Relaxed surfaces of Mn5V3Si16 (C2/m)

Miller indices refer to the conventional cell with roughly a = 9.7 Å, b = 7.5 Å, c = 8.7 Å, beta = 116.6°. A slab's termination, or an adsorbate's site, needn't be the most stable one. Unless it was free, the lattice is the bulk crystal's, which may come from another functional.

A (100) slab (15 Mn, 48 Si and 9 V atoms, net moment 3.8 μB), relaxed in r2SCAN with the first 24 atoms held:
72
Lattice="7.4658 0 0 0 8.688 0 0 0 25.4459" pbc="T T F"
Si 1.206 0.008 11.65
Si 6.26 0.008 11.65
Mn 0 2.188 11.634
Si 2.514 2.179 11.647
Si 4.952 2.179 11.647
Si 1.219 4.351 11.639
Si 6.247 4.351 11.639
Mn 0 6.519 11.622
Si 2.527 6.521 11.636
Si 4.939 6.521 11.636
Mn 3.733 0.01 11.663
Mn 3.733 4.342 11.651
Mn 0 0 13.814
Si 2.497 0 13.814
Si 4.969 0 13.814
Si 1.218 2.166 13.814
V 3.733 2.151 13.824
Si 6.248 2.166 13.814
V 0 4.344 13.814
Si 2.504 4.344 13.814
Si 4.962 4.344 13.814
Si 1.218 6.522 13.814
V 3.733 6.537 13.804
Si 6.248 6.522 13.814
Si 2.526 2.177 7.241
Si 4.94 2.177 7.241
Si 1.215 4.387 7.234
Si 6.251 4.387 7.234
Si 1.216 8.657 7.241
Si 6.25 8.657 7.241
Si 2.524 6.522 7.286
Si 4.942 6.522 7.286
Mn 0 2.177 7.401
Mn 3.733 4.394 7.489
Mn 0 6.523 7.486
Mn 3.733 8.649 7.496
Si 2.494 0.003 9.472
Si 4.972 0.003 9.472
Si 1.238 2.179 9.464
V 3.733 2.176 9.473
Si 6.227 2.179 9.464
V 0 4.36 9.476
Si 2.494 4.351 9.466
Si 4.971 4.351 9.466
Si 1.237 6.52 9.465
Mn 3.733 6.52 9.533
Si 6.229 6.52 9.465
V 0 8.682 9.489
Mn 3.733 8.667 15.945
Mn 0 2.172 16.001
Si 2.498 2.165 15.962
Si 4.968 2.165 15.962
Si 1.224 4.344 16.018
Si 6.242 4.344 16.018
Mn 3.733 4.355 15.962
Mn 0 6.502 15.982
Si 2.512 6.512 16
Si 4.954 6.512 16
Si 1.211 8.676 16.006
Si 6.255 8.676 16.006
Mn 3.733 2.161 17.882
V 0 0.021 18.119
V 0 4.311 18.143
Si 1.206 6.51 18.147
V 3.733 6.507 18.149
Si 6.26 6.51 18.147
Si 2.549 0.086 18.175
Si 4.917 0.086 18.175
Si 1.258 2.164 18.182
Si 6.207 2.164 18.182
Si 2.55 4.24 18.184
Si 4.916 4.24 18.184

A (33-2) slab (30 Mn, 96 Si and 18 V atoms, net moment 33 μB), relaxed in r2SCAN:
144
Lattice="6.1198 0 0 0.0569 23.8182 0 0 0 24.2882" pbc="T T F"
Si 2.263 0.983 7.185
Si 5.373 5.035 7.248
Si 3.803 6.995 7.202
Si 6.081 7.858 7.223
Si 0.803 10.988 7.242
Si 5.384 12.906 7.236
Si 0.747 18.912 7.218
Si 3.028 19.739 7.25
Si 4.571 1.849 7.261
Si 2.993 3.955 7.311
V 1.54 5.954 7.288
Si 4.505 9.93 7.323
V 3.073 11.974 7.291
Si 1.572 13.985 7.297
Si 0.09 15.931 7.254
Si 2.356 16.856 7.268
V 4.623 17.849 7.309
Si 1.465 21.805 7.347
Si 3.9 22.947 7.283
Mn 0.735 2.946 7.384
Mn 2.254 8.922 7.407
Mn 3.912 14.903 7.365
Mn 5.314 20.846 7.419
Mn 0.061 23.806 7.409
Si 2.301 2.535 9.238
V 4.575 3.563 9.191
Si 0.731 4.601 9.205
Si 3.074 5.57 9.197
Si 1.48 7.505 9.219
V 6.114 9.52 9.179
Si 2.275 10.579 9.205
Si 4.611 11.549 9.209
Mn 0.779 12.5 9.23
Si 3.033 13.527 9.235
Si 5.438 14.51 9.234
Si 3.811 16.509 9.225
Si 0.043 17.483 9.229
V 3.084 21.441 9.219
Si 1.606 23.433 9.242
Mn 3.807 0.585 9.3
Si 6.067 1.576 9.258
Mn 5.335 6.56 9.257
Si 3.82 8.52 9.266
Mn 1.543 15.556 9.297
Mn 2.305 18.458 9.26
Si 4.561 19.418 9.253
Si 0.793 20.42 9.278
Si 5.348 22.453 9.264
Si 4.544 5.157 11.141
Si 5.311 8.167 11.133
Si 6.113 11.127 11.136
Si 0.759 14.119 11.133
Si 5.348 0.201 11.23
V 1.508 1.183 11.194
Si 3.784 2.203 11.152
Si 6.115 3.18 11.183
Mn 2.278 4.181 11.172
Si 0.759 6.156 11.192
Mn 3.039 7.094 11.165
Si 1.556 9.128 11.161
Mn 3.836 10.162 11.171
Si 2.316 12.128 11.186
V 4.603 13.136 11.167
Si 3.082 15.104 11.189
Mn 5.366 16.081 11.189
Si 1.519 17.085 11.182
Si 3.847 18.047 11.219
V 6.13 19.064 11.199
Si 2.296 20.05 11.165
Si 4.615 21.038 11.231
Mn 0.799 22.047 11.211
Si 3.075 23.031 11.182
Si 3.064 0.814 13.147
Mn 5.331 1.79 13.116
Si 1.494 2.791 13.105
Si 3.825 3.768 13.136
V 6.101 4.788 13.094
Si 2.261 5.77 13.058
Si 4.591 6.758 13.106
Mn 0.747 7.743 13.077
Si 3.05 8.752 13.057
Si 5.37 9.739 13.123
V 1.536 10.725 13.089
Si 3.818 11.742 13.069
Si 6.147 12.705 13.106
Mn 2.3 13.708 13.099
Si 4.583 14.685 13.099
V 3.063 16.653 13.121
Si 5.35 17.662 13.103
Mn 3.83 19.627 13.118
Si 6.11 20.661 13.128
Mn 4.626 22.695 13.124
Si 0.787 23.633 13.096
Si 0.787 15.67 13.155
Si 1.553 18.662 13.152
Si 2.355 21.622 13.155
Si 1.542 4.396 15.03
Mn 3.802 5.386 14.988
Si 6.06 6.357 15.046
Si 2.318 7.336 15.024
Si 0.753 9.369 15.01
Si 3.105 10.372 15.035
Mn 5.361 11.332 15.029
Mn 6.123 14.233 14.991
Si 3.846 21.27 15.022
Mn 2.331 23.229 15.031
Si 4.535 0.402 15.091
Si 0.758 1.37 15.084
V 3.034 2.408 15.098
Si 5.307 3.436 15.05
V 4.582 8.348 15.07
Si 1.503 12.307 15.059
Si 3.855 13.28 15.063
Si 2.228 15.28 15.054
Si 4.633 16.263 15.053
Mn 0.767 17.29 15.058
Si 3.055 18.24 15.079
Si 5.391 19.211 15.083
V 1.551 20.269 15.109
Si 0.066 22.284 15.069
Mn 0.754 3.025 16.904
Mn 1.485 5.983 16.879
Si 0.081 7.985 16.941
Mn 2.351 8.944 16.869
Mn 3.754 14.886 16.924
Mn 5.412 20.867 16.881
V 6.069 0.018 17
Si 2.236 0.936 17.04
Si 4.616 2.016 16.977
Si 3.038 4.122 17.027
Si 3.766 6.842 17.006
Si 4.638 10.05 17.039
V 3.043 11.94 16.979
Si 5.31 12.933 17.021
Si 1.456 13.858 17.034
Si 6.094 15.804 16.991
V 4.592 17.815 16.997
Si 0.743 18.802 17.046
Si 3.161 19.859 16.966
Si 5.346 4.989 17.103
Si 0.799 10.877 17.07
Si 2.282 16.884 17.052
Si 1.584 21.932 17.065
Si 3.862 22.794 17.086

A (132) slab (30 Mn, 96 Si and 18 V atoms, net moment 31.2 μB), relaxed in r2SCAN:
144
Lattice="12.2582 0 0 3.0641 11.8767 0 0 0 24.2975" pbc="T T F"
Si 4.573 2.866 7.222
Si 2.301 3.703 7.209
Si 8.4 3.745 7.197
Si 10.021 5.663 7.248
Si 13.852 6.733 7.249
Si 6.93 9.734 7.158
Si 13.015 9.699 7.244
Si 14.559 11.601 7.246
Si 2.991 0.81 7.325
Si 9.128 0.805 7.306
Si 10.692 2.877 7.255
V 6.136 4.784 7.314
V 12.308 4.756 7.301
Si 3.863 5.791 7.277
Si 7.657 6.732 7.305
Si 3.097 8.671 7.288
Si 9.212 8.817 7.264
V 4.603 10.666 7.309
Si 8.523 11.586 7.251
Mn 0.718 1.789 7.407
Mn 6.878 1.804 7.419
Mn 11.528 7.719 7.382
Mn 5.412 7.751 7.378
Mn 10.775 10.682 7.411
Si 0.743 0.157 9.22
Si 6.871 0.182 9.236
V 4.605 1.197 9.195
V 10.724 1.205 9.219
Si 8.447 2.209 9.248
Si 6.089 3.206 9.223
Si 12.229 3.207 9.244
Si 1.585 5.143 9.208
Si 7.687 5.146 9.213
Si 5.338 6.121 9.224
Si 11.491 6.107 9.215
V 9.209 7.126 9.206
Si 13.102 8.122 9.243
Si 6.94 8.161 9.227
Si 4.556 9.103 9.247
Si 6.168 11.054 9.201
Si 12.301 11.094 9.242
Si 2.316 2.204 9.263
Mn 3.853 4.158 9.254
Mn 9.929 4.155 9.286
Mn 3.073 7.081 9.303
Si 10.716 9.105 9.258
Mn 8.459 10.096 9.273
Mn 14.56 10.128 9.268
Si 3.82 2.567 11.143
Si 9.939 2.564 11.148
Si 2.295 8.51 11.138
Mn 2.275 0.591 11.224
Mn 8.443 0.625 11.189
Si 6.145 1.595 11.188
Si 12.282 1.592 11.186
V 1.535 3.564 11.19
Mn 7.666 3.567 11.192
Si 5.383 4.564 11.208
Si 11.51 4.566 11.21
Si 3.051 5.538 11.171
Si 9.177 5.545 11.163
Mn 6.903 6.501 11.193
Mn 13.047 6.54 11.18
Si 4.617 7.519 11.195
Si 10.749 7.521 11.192
Si 8.41 8.49 11.152
V 6.127 9.497 11.189
V 12.279 9.516 11.185
Si 3.855 10.5 11.21
Si 9.979 10.49 11.209
Si 7.648 11.487 11.155
Si 13.785 11.491 11.158
Mn 0.012 0.001 13.106
V 6.142 0.003 13.108
Si 9.997 1.003 13.149
Si 1.533 1.973 13.109
Si 7.654 1.976 13.112
Mn 11.493 2.942 13.108
Mn 5.403 2.977 13.073
Si 3.094 3.958 13.142
Si 9.215 3.954 13.139
Si 6.887 4.945 13.088
Si 13.021 4.955 13.089
V 4.615 5.947 13.108
V 10.721 5.928 13.112
Si 2.332 6.955 13.145
Si 6.125 7.925 13.102
Si 12.251 7.924 13.106
Mn 3.839 8.943 13.104
Mn 9.954 8.904 13.117
Si 7.691 9.906 13.126
Si 13.823 9.9 13.135
Si 5.359 10.88 13.09
Si 11.49 10.879 13.088
Si 3.857 1.001 13.155
Si 8.447 6.934 13.159
Si 5.362 1.364 15.034
Si 11.489 1.359 15.05
Mn 2.282 5.348 15.025
Mn 8.44 5.316 15.029
Si 12.285 6.339 15.039
Mn 7.669 8.363 14.994
Mn 6.889 11.287 15.043
Mn 13.071 11.29 15.011
Si 1.589 0.362 15.074
Si 7.707 0.36 15.054
V 3.073 2.371 15.102
V 9.212 2.363 15.079
Si 6.935 3.41 15.077
Si 13.065 3.385 15.062
Si 4.574 4.391 15.096
Si 10.699 4.351 15.056
Si 6.186 6.342 15.051
Si 3.802 7.284 15.07
Si 9.898 7.322 15.055
V 13.791 8.319 15.091
Si 5.403 9.324 15.074
Si 11.509 9.337 15.082
Si 3.054 10.298 15.085
Si 9.157 10.302 15.089
Mn 0.8 1.764 16.879
Mn 6.96 1.779 16.89
Mn 12.225 4.763 16.886
Mn 5.33 7.693 16.92
Mn 11.472 7.726 16.915
Si 9.244 0.69 17.042
Si 4.687 2.758 16.973
Si 10.808 2.763 16.991
Si 2.219 3.858 17.046
V 6.139 4.778 16.988
Si 13.788 6.628 17.034
Si 7.645 6.773 17.009
Si 3.085 8.712 16.993
Si 9.148 8.712 17.048
Si 6.879 9.654 17.02
Si 12.979 9.781 17.05
V 4.606 10.661 16.984
V 10.692 10.688 16.996
Si 3.105 0.702 17.075
Si 8.441 3.843 17.051
Si 3.812 5.711 17.139
Si 9.985 5.745 17.053
Si 8.441 11.741 17.089
Si 14.6 11.7 17.1
